Relaxed point defects in MgAlScO4 (C2/m)

Each is one defect in a periodic cell, named by the atoms that it adds and removes. Nearby atoms may have rearranged, and its site needn't be the most stable one. Unless it was free, the lattice is the bulk crystal's, which may come from another functional.

Sc in place of one Mg atom (Al12Mg11O48Sc13, charge +1), loosely relaxed in r2SCAN:
84
Lattice="0 -9.7004 0 7.6629 -4.8502 5.6528 -1.1921 0 11.2307" pbc="T T T"
O 0.766 -8.053 0.961
O 0.741 -4.85 0.966
O 0.773 -1.643 0.963
Sc 1.039 -9.697 2.027
Mg 1.015 -6.436 2.018
Mg 1.015 -3.263 2.017
O 2.956 -6.479 2.193
O 2.957 -3.221 2.191
O 0.599 -9.7 4.002
O 0.607 -6.469 3.96
O 0.61 -3.23 3.96
Sc 3.589 -6.469 4.2
Sc 3.588 -3.233 4.2
Sc 3.678 -9.697 4.256
Al 0.637 -8.06 4.888
Al 0.63 -4.849 4.854
Al 0.638 -1.64 4.887
O 2.475 -11.303 5.099
O 2.473 -8.097 5.098
O 2.464 -4.852 5.093
O 4.595 -9.698 6.182
O 4.57 -6.455 6.168
O 4.569 -3.243 6.167
Al 6.376 -12.915 6.392
Al 6.432 -9.699 6.41
Al 6.376 -6.483 6.392
O 0.145 -8.079 6.604
O 0.141 -4.848 6.584
O 0.145 -1.618 6.604
Sc 3.408 -4.85 7.049
Sc 3.446 -11.32 7.071
Sc 3.443 -8.079 7.068
O 6.472 -11.323 7.3
O 6.477 -8.074 7.302
O 6.483 -4.85 7.296
Mg 0.409 -9.699 7.634
Mg 0.397 -6.458 7.625
Mg 0.4 -3.239 7.625
O 2.35 -9.7 7.823
O 2.332 -6.473 7.816
O 2.334 -3.226 7.815
O 4.095 -4.85 9.045
O 4.112 -11.322 9.063
O 4.11 -8.076 9.061
Mg 6.052 -11.32 9.253
Mg 6.051 -8.081 9.254
Mg 6.008 -4.851 9.268
O 0.01 -9.7 9.585
O 0.001 -6.46 9.569
O 0 -3.237 9.568
Sc 3.007 -9.7 9.827
Sc 2.989 -6.463 9.816
Sc 2.991 -3.235 9.815
O 6.331 -12.939 10.291
O 6.327 -9.701 10.284
O 6.332 -6.462 10.292
Al 0.053 -8.07 10.442
Al 0.054 -1.629 10.443
Al 0.04 -4.848 10.47
O 1.88 -11.319 10.728
O 1.879 -8.083 10.729
O 1.871 -4.849 10.718
O 4.005 -9.699 11.766
O 4.005 -6.451 11.764
O 4.003 -3.246 11.767
Al 5.838 -12.938 12.022
Al 5.837 -9.699 12.015
Al 5.839 -6.461 12.023
Sc 2.946 -11.341 12.665
Sc 2.949 -8.055 12.665
Sc 2.865 -4.852 12.667
O 5.852 -11.318 12.914
O 5.85 -8.081 12.914
O 5.874 -4.849 12.924
O 1.811 -9.699 13.439
O 3.533 -11.325 14.686
O 3.536 -8.073 14.686
O 3.513 -4.85 14.678
Mg 5.473 -11.319 14.872
Mg 5.475 -8.082 14.873
Mg 5.455 -4.85 14.871
O 5.734 -12.936 15.921
O 5.72 -9.702 15.91
O 5.736 -6.464 15.922

Al in place of one O atom (Al13Mg12O47Sc12, charge +1), loosely relaxed in r2SCAN:
84
Lattice="0 -9.7004 0 7.6629 -4.8502 5.6528 -1.1921 0 11.2307" pbc="T T T"
O 0.769 -8.082 0.912
O 0.731 -4.849 0.908
O 0.777 -1.607 0.92
Mg 0.862 -9.689 1.948
Mg 0.97 -6.511 2.049
Mg 0.97 -3.188 2.048
O 2.904 -6.454 2.259
O 2.905 -3.25 2.26
O 2.83 -9.7 2.53
O 0.487 -6.313 3.978
O 0.485 -3.382 3.978
Al 1.919 -9.705 4.151
Sc 3.658 -6.487 4.221
Sc 3.667 -3.21 4.224
Sc 4.457 -9.701 4.391
Al 0.331 -7.923 4.69
Al 0.323 -1.782 4.707
Al 0.657 -4.848 4.927
O 2.818 -11.067 5.039
O 2.802 -8.341 5.044
O 2.494 -4.849 5.111
O 4.6 -6.471 6.193
O 4.603 -3.23 6.19
Al 6.439 -12.927 6.4
Al 6.437 -6.471 6.401
O 4.7 -9.694 6.455
Al 6.512 -9.699 6.504
O 0.127 -8.053 6.474
O 0.117 -1.651 6.486
O 0.135 -4.847 6.601
Sc 3.413 -4.85 7.043
Sc 3.426 -11.3 7.066
Sc 3.419 -8.1 7.069
O 6.534 -11.347 7.335
O 6.541 -8.051 7.334
O 6.486 -4.85 7.31
Mg 0.375 -9.7 7.505
Mg 0.384 -6.473 7.587
Mg 0.387 -3.228 7.596
O 2.298 -9.704 7.805
O 2.315 -6.481 7.812
O 2.319 -3.217 7.812
O 4.049 -4.852 9.037
O 4.059 -11.301 9.064
O 4.058 -8.098 9.062
Mg 5.974 -11.25 9.235
Mg 5.972 -8.153 9.233
Mg 5.936 -4.851 9.2
O -0.001 -9.7 9.5
O -0.052 -6.412 9.573
O -0.054 -3.288 9.577
Sc 2.953 -9.699 9.825
Sc 3.014 -6.485 9.821
Sc 3.019 -3.217 9.822
O 6.148 -12.928 10.249
O 6.128 -9.701 10.347
O 6.148 -6.477 10.252
Al 0.025 -8.095 10.431
Al 0.027 -1.604 10.435
Al 0.181 -4.851 10.485
O 1.845 -11.331 10.695
O 1.842 -8.072 10.698
O 1.929 -4.85 10.732
O 3.927 -6.493 11.824
O 3.926 -3.203 11.824
O 3.866 -9.701 11.894
Al 5.752 -12.918 12.017
Al 5.736 -9.701 12.049
Al 5.75 -6.482 12.022
Sc 2.749 -11.327 12.704
Sc 2.758 -8.069 12.7
Sc 2.839 -4.851 12.711
O 5.892 -11.323 12.898
O 5.882 -8.081 12.901
O 5.854 -4.849 12.875
O 3.655 -11.418 14.572
O 3.651 -7.98 14.58
O 3.527 -4.853 14.685
Mg 5.571 -11.36 14.836
Mg 5.57 -8.042 14.839
Mg 5.465 -4.851 14.84
O 5.726 -12.955 15.894
O 5.403 -9.702 15.91
O 5.731 -6.446 15.899

Al in place of one O atom (Al13Mg12O47Sc12, charge +3), loosely relaxed in r2SCAN:
84
Lattice="0 -9.7004 0 7.6629 -4.8502 5.6528 -1.1921 0 11.2307" pbc="T T T"
O 1.032 -8.33 0.96
O 0.779 -4.851 1.019
O 1.02 -1.373 0.96
Mg 1.093 -6.551 1.957
Mg 1.089 -3.15 1.956
Mg 0.564 -9.7 2.215
O 4.708 -11.269 3.514
O 4.711 -8.13 3.516
O 4.691 -4.85 3.466
O 0.645 -6.491 3.926
O 0.646 -3.21 3.927
O 0.722 -9.7 4.062
Sc 3.514 -6.458 4.182
Sc 3.51 -3.242 4.179
Sc 3.609 -9.698 4.343
Al 0.614 -4.851 4.804
Al 0.652 -8.075 4.884
Al 0.651 -1.624 4.884
O 2.481 -11.323 5.14
O 2.481 -8.077 5.142
O 2.423 -4.852 5.089
O 4.632 -9.703 6.208
O 4.48 -6.444 6.155
O 4.476 -3.256 6.153
Al 6.218 -12.947 6.383
Al 6.487 -9.702 6.433
Al 6.225 -6.454 6.383
O 0.123 -8.066 6.605
O 0.091 -4.849 6.57
O 0.123 -1.633 6.606
Sc 3.314 -4.851 7.04
Sc 3.404 -11.334 7.061
Sc 3.407 -8.067 7.062
O 6.569 -11.409 7.249
O 6.566 -7.996 7.249
O 6.364 -4.849 7.326
Mg 0.426 -9.699 7.625
Mg 0.38 -6.461 7.627
Mg 0.379 -3.239 7.628
O 2.368 -9.701 7.845
O 2.29 -6.488 7.827
O 2.289 -3.214 7.828
O 4.159 -11.391 9.03
O 4.161 -8.011 9.03
O 3.97 -4.851 9.051
Mg 6.116 -11.361 9.209
Mg 6.118 -8.043 9.209
Mg 5.834 -4.852 9.322
O -0.087 -9.699 9.542
O 0.022 -6.48 9.59
O 0.023 -3.22 9.592
Sc 3.254 -9.7 9.742
Sc 2.924 -6.472 9.815
Sc 2.923 -3.232 9.815
O 6.326 -9.702 10.222
O 6.368 -12.965 10.265
O 6.369 -6.439 10.265
Al -0.037 -8.083 10.397
Al -0.037 -1.615 10.398
Al 0.039 -4.85 10.504
O 1.873 -8.302 10.747
O 1.852 -4.853 10.732
O 1.871 -11.096 10.754
O 4.069 -9.7 11.73
O 4.038 -6.401 11.683
O 4.038 -3.298 11.681
Al 1.305 -9.697 11.918
Al 5.869 -12.969 11.998
Al 5.873 -9.701 11.983
Al 5.87 -6.43 11.998
Sc 3.28 -11.408 12.743
Sc 3.282 -7.996 12.745
Sc 2.868 -4.847 12.662
O 5.75 -11.339 12.92
O 5.749 -8.062 12.92
O 5.856 -4.85 12.924
O 1.858 -6.531 13.374
O 1.852 -3.168 13.373
Mg 5.46 -11.304 14.92
Mg 5.462 -8.097 14.922
Mg 5.437 -4.849 14.872
O 5.776 -9.701 15.936
O 5.723 -12.925 15.985
O 5.723 -6.474 15.982

Al in place of one O atom (Al13Mg12O47Sc12, charge +5), loosely relaxed in r2SCAN:
84
Lattice="0 -9.7004 0 7.6629 -4.8502 5.6528 -1.1921 0 11.2307" pbc="T T T"
O 0.583 -4.848 0.705
O 1.429 -8.155 1.076
O 1.438 -1.538 1.08
Mg 0.962 -6.414 1.919
Mg 0.966 -3.282 1.92
Mg 0.815 -9.698 1.999
O 2.923 -6.239 2.188
O 2.927 -3.458 2.19
O 4.242 -11.067 3.258
O 4.218 -8.338 3.253
O 4.754 -4.854 3.597
O 0.512 -6.443 3.9
O 0.51 -3.26 3.899
O 0.761 -9.702 3.981
Sc 3.445 -6.424 4.172
Sc 3.453 -3.278 4.173
Sc 3.113 -9.702 4.523
Al 0.565 -4.851 4.821
Al 0.519 -8.027 4.892
Al 0.518 -1.678 4.892
O 2.379 -4.851 5.043
O 2.322 -7.965 5.213
O 2.323 -1.74 5.21
O 4.467 -9.701 6.124
O 4.453 -6.446 6.095
O 4.455 -3.256 6.097
Al 6.319 -9.698 6.236
Al 6.164 -12.954 6.398
Al 6.162 -6.448 6.398
O 0.018 -8.077 6.645
O 0.113 -4.849 6.568
O 0.016 -1.628 6.646
Sc 3.28 -4.852 7.011
Sc 3.401 -11.358 7.091
Sc 3.397 -8.045 7.089
O 6.498 -11.368 7.177
O 6.497 -8.032 7.179
O 6.537 -4.851 7.259
Mg 0.429 -9.702 7.645
Mg 0.412 -6.459 7.65
Mg 0.42 -3.243 7.65
O 2.355 -9.703 7.823
O 2.317 -6.459 7.851
O 2.321 -3.243 7.851
O 4.177 -4.851 8.913
O 4.206 -11.334 8.966
O 4.205 -8.067 8.966
Mg 6.106 -11.32 9.203
Mg 6.105 -8.086 9.203
Mg 6.041 -4.853 9.254
O -0.013 -9.7 9.562
O 0.037 -6.423 9.649
O 0.047 -3.272 9.65
Sc 3.166 -9.701 9.722
Sc 3.176 -6.455 9.759
Sc 3.176 -3.247 9.76
O 6.292 -12.952 10.3
O 6.158 -9.703 10.321
O 6.29 -6.454 10.302
O 2.002 -11.304 10.477
Al 0.174 -8.128 10.492
O 1.997 -8.097 10.473
Al 0.392 -4.849 10.485
Al 0.18 -1.566 10.497
O 2.108 -4.851 10.739
O 3.968 -6.587 11.784
O 3.97 -3.116 11.784
Al 5.784 -12.906 12.063
Al 5.878 -9.703 12.058
Al 5.782 -6.499 12.064
O 3.806 -9.701 12.22
Sc 2.481 -11.551 12.466
Sc 2.471 -7.848 12.463
Sc 3.16 -4.852 12.753
O 5.633 -4.853 12.936
O 5.796 -11.251 13.061
O 5.787 -8.157 13.067
Al 4.064 -9.692 14.021
Mg 5.766 -11.449 15.001
Mg 5.783 -7.951 15.004
Mg 5.522 -4.852 14.969
O 5.184 -9.695 15.523
O 5.862 -12.971 16.115
O 5.867 -6.43 16.12

Al in place of one O atom (Al13Mg12O47Sc12, charge -1), loosely relaxed in r2SCAN:
84
Lattice="0 -9.7004 0 7.6629 -4.8502 5.6528 -1.1921 0 11.2307" pbc="T T T"
O 0.67 -7.985 0.904
O 0.724 -4.849 0.959
O 0.895 -1.539 0.99
Al 2.458 -11.025 1.992
Mg 1.008 -6.444 2.012
Mg 0.919 -3.29 2.041
Mg 0.795 -9.36 2.246
O 2.912 -6.356 2.156
O 0.643 -6.434 3.969
O 0.641 -3.276 3.999
Sc 3.39 -9.74 4.067
Sc 3.503 -6.482 4.147
Sc 3.488 -3.114 4.146
O 0.468 -9.631 4.192
Al 0.717 -1.611 4.834
Al 0.647 -8.01 4.93
Al 0.66 -4.855 4.892
O 2.471 -4.843 5.131
O 2.436 -8.017 5.221
O 2.473 -11.325 5.332
O 4.608 -3.23 6.148
O 4.625 -9.643 6.208
O 4.609 -6.441 6.156
Al 6.406 -12.894 6.364
Al 6.422 -9.666 6.392
Al 6.393 -6.416 6.424
O 0.143 -4.875 6.625
O 0.13 -1.637 6.56
O 0.116 -8.034 6.665
Sc 3.478 -8.087 7.029
Sc 3.479 -4.829 7.035
Sc 3.545 -11.286 7.059
O 6.434 -11.283 7.308
O 6.54 -8.02 7.312
O 6.495 -4.813 7.345
Mg 0.426 -9.727 7.603
Mg 0.426 -3.216 7.631
Mg 0.505 -6.448 7.678
O 2.356 -9.691 7.823
O 2.4 -6.448 7.848
O 2.366 -3.234 7.814
O 4.139 -8.106 9.05
O 4.137 -4.832 9.049
O 4.116 -11.31 9.112
Mg 6.039 -11.278 9.256
Mg 6.054 -8.087 9.258
Mg 6.037 -4.823 9.349
O 0.038 -9.711 9.563
O -0.055 -6.454 9.553
O 0.079 -3.217 9.596
Sc 2.979 -9.692 9.807
Sc 3.106 -6.476 9.848
Sc 2.955 -3.244 9.799
O 6.353 -12.843 10.304
O 6.374 -9.686 10.295
O 6.278 -6.501 10.283
Al 0.027 -8.086 10.437
Al 0.098 -1.603 10.446
Al 0.055 -4.839 10.468
O 1.936 -11.314 10.725
O 1.846 -8.066 10.674
O 1.878 -4.903 10.68
O 4.088 -9.576 11.714
O 4.119 -3.418 11.662
O 4.011 -6.484 11.8
Al 5.912 -12.985 12.021
Al 5.894 -9.629 12.017
Al 5.844 -6.493 12.027
Sc 3.6 -11.375 12.582
Sc 2.885 -4.878 12.644
Sc 2.684 -8.171 12.683
O 5.758 -11.305 12.885
O 5.916 -4.879 12.942
O 5.932 -8.076 12.979
O 1.767 -3.134 13.185
O 3.442 -8.091 14.626
O 3.602 -11.351 14.706
O 3.466 -4.821 14.652
Mg 5.511 -11.299 14.915
Mg 5.361 -8.061 14.875
Mg 5.398 -4.873 14.862
O 5.722 -12.97 15.865
O 5.744 -9.648 15.901
O 5.772 -6.467 15.957

Al in place of one O atom (Al13Mg12O47Sc12, charge -3), loosely relaxed in r2SCAN:
84
Lattice="0 -9.7004 0 7.6629 -4.8502 5.6528 -1.1921 0 11.2307" pbc="T T T"
O 0.697 -7.981 0.711
O 0.698 -1.701 0.71
O 0.784 -4.844 1.044
Mg 1.199 -9.689 1.364
Mg 0.964 -6.641 2.107
Mg 0.96 -3.037 2.114
O 2.902 -6.529 2.194
O 2.897 -3.17 2.19
O 4.567 -4.842 3.449
O 4.624 -11.297 3.504
O 4.634 -8.09 3.504
Al 1.125 -9.732 3.651
O 0.612 -6.371 4.071
O 0.61 -3.35 4.073
Sc 3.467 -6.484 4.245
Sc 3.446 -3.202 4.246
Sc 3.606 -9.688 4.34
Al 0.628 -7.965 5.019
Al 0.633 -4.859 4.98
Al 0.6 -1.765 5.04
O 2.477 -4.856 5.27
O 2.459 -7.836 5.437
O 2.427 -1.891 5.47
O 4.645 -6.549 6.093
O 4.644 -3.143 6.084
Al 6.451 -12.905 6.285
O 4.647 -9.698 6.285
Al 6.454 -6.482 6.287
Al 6.483 -9.697 6.492
O 0.051 -4.846 6.694
O 0.025 -7.906 6.758
O 0.009 -1.801 6.782
O 6.289 -4.843 7.05
Sc 3.542 -11.322 7.11
Sc 3.541 -8.075 7.11
Sc 3.771 -4.848 7.074
O 6.502 -11.34 7.338
O 6.501 -8.053 7.337
Mg 0.396 -9.701 7.484
Mg 0.623 -6.378 7.696
Mg 0.64 -3.325 7.704
O 2.338 -9.699 7.793
O 2.508 -6.376 7.896
O 2.52 -3.33 7.907
O 4.155 -11.281 9.115
O 4.153 -8.119 9.116
O 4.3 -4.858 9.099
Mg 6.092 -11.318 9.297
Mg 6.089 -8.097 9.297
Mg 6.266 -4.859 9.26
O 0.083 -9.696 9.525
O -0.072 -6.382 9.5
O -0.075 -3.313 9.501
Sc 2.892 -9.7 9.812
Sc 3.172 -6.452 9.858
Sc 3.187 -3.248 9.862
O 6.328 -9.709 10.335
Al 0.052 -8.015 10.273
Al 0.052 -1.678 10.272
O 6.214 -12.877 10.392
O 6.22 -6.547 10.404
Al 0.037 -4.847 10.515
O 1.869 -11.421 10.585
O 1.869 -7.98 10.586
O 1.87 -4.848 10.662
O 3.975 -9.706 11.603
O 3.942 -6.355 11.841
O 3.944 -3.332 11.847
Al 5.745 -9.703 12.008
Al 5.774 -12.912 12.095
Al 5.766 -6.49 12.103
Sc 2.984 -11.315 12.689
Sc 3.004 -8.081 12.689
Sc 2.649 -4.847 12.684
O 5.569 -11.271 12.919
O 5.547 -8.135 12.917
O 5.893 -4.848 12.932
O 1.88 -9.688 12.985
Mg 5.298 -4.845 14.795
Mg 5.394 -11.261 14.866
Mg 5.402 -8.136 14.868
O 5.69 -12.933 15.737
O 5.687 -6.459 15.737
O 5.702 -9.7 15.986

Al in place of one O atom (Al13Mg12O47Sc12, charge +2, atomic moments summing to 0.4 μB), loosely relaxed in r2SCAN:
84
Lattice="0 -9.7004 0 7.6629 -4.8502 5.6528 -1.1921 0 11.2307" pbc="T T T"
O 0.755 -8.053 0.921
O 0.703 -4.849 0.886
O 0.755 -1.641 0.923
Mg 0.866 -9.696 1.843
Mg 0.974 -6.476 2.02
Mg 0.973 -3.221 2.02
O 2.915 -6.446 2.225
O 2.914 -3.255 2.224
O 2.817 -9.701 2.501
O 0.561 -6.363 3.974
O 0.564 -3.334 3.975
Al 1.936 -9.704 4.076
Sc 3.614 -6.46 4.207
Sc 3.614 -3.24 4.207
Sc 4.455 -9.702 4.36
Al 0.437 -7.913 4.81
Al 0.431 -1.786 4.813
Al 0.632 -4.849 4.906
O 2.589 -11.119 5.016
O 2.577 -8.284 5.017
O 2.484 -4.852 5.115
O 4.575 -6.497 6.172
O 4.575 -3.202 6.169
Al 6.412 -12.911 6.39
O 4.633 -9.697 6.394
Al 6.412 -6.487 6.391
Al 6.47 -9.699 6.489
O 0.138 -8.051 6.549
O 0.142 -4.848 6.599
O 0.137 -1.647 6.552
Sc 3.428 -4.85 7.044
Sc 3.401 -11.306 7.088
Sc 3.398 -8.091 7.088
O 6.507 -11.332 7.334
O 6.509 -8.067 7.335
O 6.476 -4.848 7.292
Mg 0.373 -9.699 7.565
Mg 0.387 -6.45 7.621
Mg 0.389 -3.248 7.623
O 2.299 -9.701 7.822
O 2.321 -6.47 7.825
O 2.324 -3.229 7.824
O 4.085 -4.851 9.043
O 4.071 -11.303 9.063
O 4.069 -8.097 9.062
Mg 5.992 -11.276 9.243
Mg 5.99 -8.127 9.242
Mg 5.98 -4.852 9.213
O -0.001 -9.7 9.536
O -0.06 -6.404 9.584
O -0.061 -3.296 9.584
Sc 2.944 -9.7 9.832
Sc 3.023 -6.475 9.821
Sc 3.026 -3.224 9.821
O 6.252 -12.937 10.267
O 6.223 -9.7 10.327
O 6.248 -6.469 10.269
Al 0.021 -8.081 10.439
Al 0.021 -1.62 10.439
Al 0.194 -4.85 10.487
O 1.846 -11.338 10.705
O 1.846 -8.064 10.706
O 1.94 -4.85 10.733
O 3.956 -6.495 11.803
O 3.957 -3.203 11.802
O 3.892 -9.701 11.862
Al 5.781 -12.923 12.026
Al 5.765 -9.701 12.037
Al 5.779 -6.478 12.028
Sc 2.788 -11.349 12.677
Sc 2.788 -8.053 12.677
Sc 2.872 -4.85 12.696
O 5.882 -11.317 12.899
O 5.879 -8.084 12.899
O 5.852 -4.85 12.889
O 3.615 -11.417 14.598
O 3.614 -7.984 14.601
O 3.51 -4.851 14.691
Mg 5.554 -11.361 14.835
Mg 5.554 -8.041 14.836
Mg 5.455 -4.851 14.854
O 5.722 -12.949 15.896
O 5.355 -9.702 15.896
O 5.721 -6.453 15.897

Al in place of one O atom (Al13Mg12O47Sc12, charge +4, atomic moments summing to 0.5 μB), relaxed in r2SCAN:
84
Lattice="0 -9.7004 0 7.6629 -4.8502 5.6528 -1.1921 0 11.2307" pbc="T T T"
O 0.592 -4.85 0.726
O 1.353 -8.114 1.047
O 1.356 -1.587 1.047
Mg 0.956 -6.407 1.93
Mg 0.957 -3.293 1.931
Mg 0.919 -9.701 2.02
O 2.917 -6.275 2.222
O 2.917 -3.426 2.224
O 4.476 -11.161 3.328
O 4.47 -8.242 3.328
O 4.766 -4.851 3.573
O 0.496 -6.439 3.904
O 0.495 -3.263 3.905
O 0.704 -9.701 4.013
Sc 3.509 -6.423 4.185
Sc 3.511 -3.279 4.186
Sc 3.097 -9.701 4.405
Al 0.586 -4.851 4.818
Al 0.516 -8.026 4.884
Al 0.516 -1.676 4.885
O 2.401 -4.851 5.041
O 2.341 -7.971 5.16
O 2.341 -1.732 5.159
O 4.481 -9.701 6.106
O 4.47 -6.427 6.131
O 4.471 -3.273 6.132
Al 6.327 -9.701 6.224
Al 6.193 -12.966 6.419
Al 6.192 -6.437 6.418
O 0.028 -8.083 6.628
O 0.127 -4.849 6.556
O 0.028 -1.617 6.629
Sc 3.263 -4.851 7.033
Sc 3.407 -11.342 7.061
Sc 3.406 -8.06 7.061
O 6.493 -11.366 7.184
O 6.492 -8.037 7.185
O 6.578 -4.852 7.283
Mg 0.429 -9.7 7.629
Mg 0.387 -6.464 7.646
Mg 0.39 -3.236 7.646
O 2.352 -9.701 7.814
O 2.303 -6.475 7.85
O 2.304 -3.227 7.85
O 4.162 -4.85 8.939
O 4.188 -11.329 8.961
O 4.188 -8.07 8.961
Mg 6.092 -11.314 9.201
Mg 6.092 -8.091 9.201
Mg 6.047 -4.852 9.255
O -0.021 -9.7 9.545
O -0.001 -6.439 9.635
O 0.001 -3.26 9.634
Sc 3.145 -9.7 9.715
Sc 3.151 -6.467 9.781
Sc 3.153 -3.233 9.782
O 6.272 -12.94 10.298
O 6.149 -9.703 10.314
O 6.272 -6.465 10.298
O 1.983 -11.288 10.498
Al 0.149 -8.121 10.481
O 1.982 -8.113 10.498
Al 0.331 -4.85 10.461
Al 0.151 -1.579 10.482
O 2.058 -4.85 10.729
O 3.947 -6.592 11.798
O 3.948 -3.107 11.798
Al 5.877 -9.701 12.047
Al 5.769 -12.899 12.053
Al 5.768 -6.503 12.053
O 3.869 -9.701 12.241
Sc 2.425 -11.482 12.518
Sc 2.424 -7.919 12.517
Sc 3.121 -4.85 12.734
O 5.638 -4.851 12.92
O 5.838 -11.26 13.041
O 5.834 -8.143 13.043
Al 4.126 -9.699 14.039
Mg 5.524 -4.851 14.949
Mg 5.679 -11.489 14.983
Mg 5.685 -7.913 14.984
O 5.284 -9.7 15.547
O 5.837 -12.992 16.107
O 5.838 -6.41 16.108

Al in place of one O atom (Al13Mg12O47Sc12, charge -2, atomic moments summing to 0.6 μB), loosely relaxed in r2SCAN:
84
Lattice="0 -9.7004 0 7.6629 -4.8502 5.6528 -1.1921 0 11.2307" pbc="T T T"
O 0.694 -8.104 0.731
O 0.695 -1.592 0.73
O 0.796 -4.848 1.078
Mg 0.988 -6.709 2.106
Mg 0.987 -2.985 2.11
O 2.943 -6.562 2.206
O 2.942 -3.137 2.21
Al 0.966 -9.703 3.222
O 4.584 -4.85 3.455
O 4.664 -11.314 3.582
O 4.664 -8.082 3.582
O 0.636 -6.391 4.087
O 0.629 -3.314 4.087
Sc 3.449 -9.697 4.283
Sc 3.478 -6.482 4.271
Sc 3.482 -3.216 4.273
Al 0.646 -8.061 4.942
Al 0.637 -1.644 4.942
Al 0.635 -4.852 4.961
O 2.48 -4.85 5.286
O 2.474 -11.436 5.351
O 2.48 -7.968 5.356
O 4.619 -6.543 6.114
O 4.62 -3.153 6.114
O 4.648 -9.701 6.281
Al 6.451 -12.953 6.352
Al 6.451 -6.445 6.352
Al 6.487 -9.7 6.512
O 0.038 -7.938 6.703
O 0.026 -4.849 6.679
O 0.036 -1.761 6.707
Sc 3.536 -11.315 7.098
Sc 3.543 -8.083 7.099
Sc 3.74 -4.849 7.099
O 6.135 -4.848 7.189
O 6.519 -11.361 7.342
O 6.515 -8.038 7.341
Mg 0.402 -9.699 7.5
Mg 0.584 -6.399 7.659
Mg 0.584 -3.301 7.659
O 2.343 -9.7 7.82
O 2.466 -6.416 7.884
O 2.466 -3.285 7.883
O 4.143 -11.317 9.124
O 4.144 -8.084 9.128
O 4.151 -4.851 9.169
Mg 6.101 -11.334 9.293
Mg 6.103 -8.074 9.295
Mg 6.088 -4.855 9.282
O -0.046 -9.699 9.494
O -0.057 -6.393 9.5
O -0.058 -3.305 9.499
Sc 3 -9.7 9.809
Sc 3.055 -6.466 9.872
Sc 3.057 -3.233 9.872
O 6.317 -9.705 10.315
Al -0.06 -8.017 10.256
Al -0.059 -1.681 10.255
O 6.232 -12.912 10.361
O 6.234 -6.496 10.365
Al 0.011 -4.849 10.541
O 1.783 -11.245 10.696
O 1.782 -8.157 10.697
O 1.831 -4.849 10.695
O 3.991 -9.7 11.648
O 3.945 -6.368 11.814
O 3.944 -3.327 11.814
Mg 0.686 -9.697 12.047
Al 5.772 -9.701 12.008
Al 5.789 -12.932 12.066
Al 5.788 -6.468 12.069
Sc 2.653 -4.849 12.704
Sc 3.14 -11.348 12.792
Sc 3.143 -8.052 12.791
O 5.563 -11.292 12.931
O 5.561 -8.111 12.931
O 5.875 -4.849 12.919
O 2.057 -9.698 13.321
Mg 5.328 -4.85 14.802
Mg 5.403 -11.258 14.906
Mg 5.403 -8.143 14.907
O 5.658 -12.929 15.781
O 5.659 -6.471 15.781
O 5.738 -9.701 16.006
